Relaxed structures: Fm-3m SrF2(111) on P63/mmc LaSeF(0001)

2 cells of SrF2(111) on 2 of LaSeF(0001), with [10-1] along [2-1-10]; the film is strained by +3.0% and +3.0% in the plane and −2.5% along its normal. The learned potential PET-MAD placed the film on the substrate, for up to three pairs of terminations. DFT then relaxed up to 6 Å on each side of the interface, with the rest of the substrate held and the rest of the film rigid, and the same atoms of each slab alone.

The interface (34 F, 10 La, 10 Se and 12 Sr atoms), relaxed in r2SCAN+rVV10:
66
Lattice="-2.1027 3.642 0 -6.308 -3.642 0 0 0 56" pbc="T T F"
F -5.739 -0.89 7.431
La -6.52 1.086 8.54
Se -4.24 -0.021 10.138
Se -0.001 0 10.215
La -6.312 -1.221 12.231
F -6.278 1.228 12.247
F -2.119 1.2 12.211
La -4.191 2.431 12.209
Se -4.205 0 14.278
Se 0 0 14.278
La -4.205 -2.428 16.326
F -6.308 -1.214 16.326
F -2.103 -1.214 16.326
La -2.103 1.214 16.326
Se -4.205 0 18.375
Se 0 0 18.375
F -4.205 -2.428 20.423
La -6.308 -1.214 20.423
La -2.103 -1.214 20.423
F -2.103 1.214 20.423
Se -4.205 0 22.471
Se 0 0 22.471
La -4.186 -2.416 24.521
F -2.08 -1.2 24.509
La -2.122 1.203 24.523
F -6.341 -1.233 24.576
Se -4.173 0.019 26.529
Se -0.032 -0.018 26.658
La -6.137 -1.115 28.166
F -4.521 -2.61 29.204
F -6.68 -1.427 30.588
F -2.354 -1.353 31.076
Sr -4.469 -2.573 31.612
Sr -2.425 1.034 31.591
F -4.584 -0.212 32.367
F -0.218 -0.122 32.377
F -2.405 1.045 34.021
F -4.49 -2.585 34.097
Sr -4.504 -0.165 34.84
Sr -0.29 -0.161 34.83
F -6.601 -1.377 35.609
F -2.396 -1.377 35.609
F -4.501 -0.162 37.301
F -0.296 -0.162 37.301
Sr -6.603 -1.376 38.08
Sr -2.398 -1.376 38.08
F -4.499 -2.591 38.859
F -2.396 1.051 38.859
F -6.604 -1.376 40.552
F -2.399 -1.376 40.552
Sr -4.5 -2.59 41.331
Sr -2.398 1.052 41.331
F -4.499 -0.163 42.109
F -0.293 -0.163 42.109
F -4.501 -2.59 43.802
F -2.399 1.052 43.802
Sr -4.497 -0.157 44.582
Sr -0.292 -0.157 44.582
F -6.602 -1.377 45.367
F -2.396 -1.377 45.367
F -4.5 -0.164 47.031
F -0.295 -0.164 47.031
Sr -6.599 -1.378 47.813
Sr -2.394 -1.378 47.813
F -4.499 -2.594 48.561
F -2.396 1.048 48.561

The strained slab of Fm-3m SrF2(111) alone (24 F and 12 Sr atoms), relaxed in r2SCAN+rVV10:
36
Lattice="-2.1027 3.642 0 -6.308 -3.642 0 0 0 30.72" pbc="T T F"
F -6.603 -1.38 6.506
F -2.397 -1.381 6.506
Sr -4.501 -2.595 7.251
Sr -2.402 1.05 7.253
F -4.501 -0.165 8.035
F -0.294 -0.164 8.036
F -4.501 -2.591 9.695
F -2.399 1.051 9.694
Sr -4.502 -0.163 10.483
Sr -0.297 -0.161 10.483
F -6.603 -1.375 11.262
F -2.398 -1.375 11.262
F -4.503 -0.16 12.955
F -0.298 -0.16 12.955
Sr -6.605 -1.374 13.734
Sr -2.4 -1.374 13.734
F -4.501 -2.589 14.512
F -2.398 1.053 14.512
F -6.606 -1.374 16.205
F -2.401 -1.374 16.205
Sr -4.503 -2.588 16.984
Sr -2.4 1.054 16.984
F -4.501 -0.161 17.763
F -0.295 -0.161 17.763
F -4.503 -2.588 19.456
F -2.401 1.054 19.456
Sr -4.499 -0.155 20.236
Sr -0.294 -0.155 20.236
F -6.604 -1.375 21.021
F -2.398 -1.375 21.021
F -4.502 -0.163 22.685
F -0.297 -0.163 22.685
Sr -6.601 -1.377 23.466
Sr -2.396 -1.377 23.466
F -4.501 -2.593 24.214
F -2.398 1.049 24.214
